Relaxed structures: CF on PdSe2

In the stack, the two sheets are strained by up to about 3% to share a cell.

The stack (C46F46Pd8Se16), relaxed in r2SCAN+rVV10:
116
Lattice="11.2593 0 0 0.4418 11.7409 0 0 0 21.7654" pbc="T T F"
Se 0.699 2.227 7.003
Se 6.329 2.228 7.005
Se 2.419 5.177 6.991
Se 8.049 5.177 6.99
Se 0.92 8.098 7.005
Se 6.549 8.099 7.006
Se 2.641 11.048 6.993
Se 8.271 11.048 6.993
Pd 0.001 0.001 7.768
Pd 5.631 0.002 7.768
Pd 2.923 2.938 7.767
Pd 8.554 2.939 7.767
Pd 0.222 5.872 7.768
Pd 5.852 5.873 7.766
Pd 3.145 8.808 7.768
Pd 8.774 8.809 7.767
Se 3.426 0.692 8.525
Se 9.058 0.695 8.522
Se 5.151 3.643 8.507
Se 10.786 3.64 8.509
Se 3.65 6.562 8.521
Se 9.275 6.563 8.52
Se 5.375 9.514 8.511
Se 11.005 9.511 8.512
F 1.783 0.34 11.527
F 6.209 0.852 11.525
F 10.635 1.36 11.527
F 3.801 1.873 11.528
F 8.225 2.381 11.526
F 1.391 2.892 11.526
F 5.818 3.402 11.534
F 10.238 3.913 11.533
F 3.406 4.423 11.525
F 7.833 4.934 11.526
F 0.997 5.445 11.525
F 5.424 5.953 11.526
F 9.851 6.464 11.533
F 3.011 6.977 11.533
F 7.439 7.487 11.526
F 0.605 7.997 11.528
F 5.029 8.502 11.53
F 9.455 9.017 11.527
F 2.62 9.528 11.525
F 7.045 10.04 11.527
F 11.471 10.551 11.529
F 4.637 11.058 11.528
F 9.06 11.567 11.531
C 1.785 0.339 12.905
C 6.21 0.85 12.903
C 10.635 1.36 12.905
C 3.801 1.871 12.906
C 8.226 2.381 12.904
C 1.391 2.891 12.903
C 5.817 3.402 12.911
C 10.24 3.913 12.91
C 3.407 4.423 12.904
C 7.832 4.933 12.904
C 0.998 5.444 12.903
C 5.423 5.954 12.905
C 9.849 6.464 12.911
C 3.013 6.976 12.91
C 7.439 7.486 12.903
C 0.605 7.996 12.905
C 5.029 8.505 12.908
C 9.454 9.017 12.905
C 2.62 9.527 12.903
C 7.045 10.038 12.904
C 11.47 10.549 12.907
C 4.636 11.058 12.906
C 9.061 11.568 12.909
C 0.31 0.171 13.39
C 4.736 0.681 13.388
C 9.16 1.191 13.388
C 2.326 1.702 13.388
C 6.751 2.213 13.39
C 11.176 2.723 13.389
C 4.342 3.234 13.39
C 8.766 3.744 13.39
C 1.932 4.255 13.387
C 6.358 4.765 13.39
C 10.783 5.276 13.391
C 3.948 5.786 13.389
C 8.373 6.296 13.389
C 1.539 6.807 13.39
C 5.964 7.317 13.389
C 10.389 7.828 13.391
C 3.554 8.338 13.391
C 7.979 8.849 13.387
C 1.146 9.36 13.388
C 5.571 9.869 13.389
C 9.995 10.381 13.39
C 3.161 10.89 13.387
C 7.586 11.401 13.389
F 0.311 0.172 14.766
F 4.736 0.682 14.764
F 9.161 1.193 14.765
F 2.327 1.701 14.765
F 6.753 2.21 14.766
F 11.177 2.722 14.765
F 4.34 3.235 14.766
F 8.765 3.743 14.766
F 1.933 4.254 14.763
F 6.358 4.767 14.767
F 10.784 5.275 14.767
F 3.949 5.785 14.765
F 8.372 6.296 14.765
F 1.537 6.805 14.767
F 5.965 7.315 14.765
F 10.39 7.831 14.767
F 3.554 8.34 14.767
F 7.979 8.848 14.763
F 1.147 9.36 14.765
F 5.572 9.87 14.765
F 9.997 10.379 14.767
F 3.162 10.888 14.764
F 7.585 11.401 14.765
